Relaxed crystal structures

Ba2GaSn3H (P3m1), relaxed in r2SCAN+rVV10:
{"group": "P3m1", "cell": {"a": 4.608, "c": 10.92}, "sites": [["Ba", "1a", 0, 0, 0], ["H", "1b", "1/3", "2/3", 0.05], ["Ga", "1b", "1/3", "2/3", 0.2055], ["Sn", "1c", "2/3", "1/3", 0.2651], ["Ba", "1a", 0, 0, 0.4803], ["Sn", "1b", "1/3", "2/3", 0.682], ["Sn", "1c", "2/3", "1/3", 0.789]]}

BaGaSnH (P3m1), relaxed in r2SCAN+rVV10:
{"group": "P3m1", "cell": {"a": 4.514, "c": 16.334}, "sites": [["Ba", "1a", 0, 0, 0], ["H", "1b", "1/3", "2/3", 0.032], ["Ga", "1b", "1/3", "2/3", 0.1379], ["Sn", "1c", "2/3", "1/3", 0.1783], ["Ba", "1a", 0, 0, 0.3352], ["H", "1c", "2/3", "1/3", 0.3723], ["Ga", "1c", "2/3", "1/3", 0.4766], ["Sn", "1b", "1/3", "2/3", 0.5151], ["Ba", "1a", 0, 0, 0.6713], ["H", "1b", "1/3", "2/3", 0.7087], ["Ga", "1b", "1/3", "2/3", 0.8123], ["Sn", "1c", "2/3", "1/3", 0.8514]]}

BaGaPbH (P3m1), relaxed in PBE:
{"group": "P3m1", "cell": {"a": 4.692, "c": 5.417}, "sites": [["Ba", "1a", 0, 0, 0], ["Ga", "1b", "1/3", "2/3", 0.3948], ["Pb", "1c", "2/3", "1/3", 0.5446], ["H", "1b", "1/3", "2/3", 0.071]]}

Ba2Ga3SnH3 (P3m1), relaxed in PBE:
{"group": "P3m1", "cell": {"a": 4.581, "c": 10.302}, "sites": [["Ba", "1a", 0, 0, 0], ["H", "1b", "1/3", "2/3", 0.0525], ["Ga", "1b", "1/3", "2/3", 0.2212], ["Sn", "1c", "2/3", "1/3", 0.2893], ["Ba", "1a", 0, 0, 0.5277], ["H", "1b", "1/3", "2/3", 0.5755], ["Ga", "1b", "1/3", "2/3", 0.7423], ["Ga", "1c", "2/3", "1/3", 0.7708], ["H", "1c", "2/3", "1/3", 0.9348]]}

Sr2Ga3SnH3 (P3m1), relaxed in r2SCAN+rVV10:
{"group": "P3m1", "cell": {"a": 4.399, "c": 9.776}, "sites": [["Sr", "1a", 0, 0, 0], ["H", "1b", "1/3", "2/3", 0.0436], ["Ga", "1b", "1/3", "2/3", 0.2186], ["Sn", "1c", "2/3", "1/3", 0.2947], ["Sr", "1a", 0, 0, 0.5307], ["H", "1b", "1/3", "2/3", 0.5683], ["Ga", "1b", "1/3", "2/3", 0.7409], ["Ga", "1c", "2/3", "1/3", 0.7753], ["H", "1c", "2/3", "1/3", 0.9455]]}

BaGaGeH (P3m1), relaxed in r2SCAN+rVV10:
{"group": "P3m1", "cell": {"a": 4.282, "c": 15.859}, "sites": [["Ba", "1a", 0, 0, 0], ["H", "1b", "1/3", "2/3", 0.0418], ["Ga", "1b", "1/3", "2/3", 0.1507], ["Ge", "1c", "2/3", "1/3", 0.1825], ["Ba", "1a", 0, 0, 0.3345], ["H", "1c", "2/3", "1/3", 0.3797], ["Ga", "1c", "2/3", "1/3", 0.4874], ["Ge", "1b", "1/3", "2/3", 0.5181], ["Ba", "1a", 0, 0, 0.6699], ["H", "1b", "1/3", "2/3", 0.7151], ["Ga", "1b", "1/3", "2/3", 0.8221], ["Ge", "1c", "2/3", "1/3", 0.854]]}
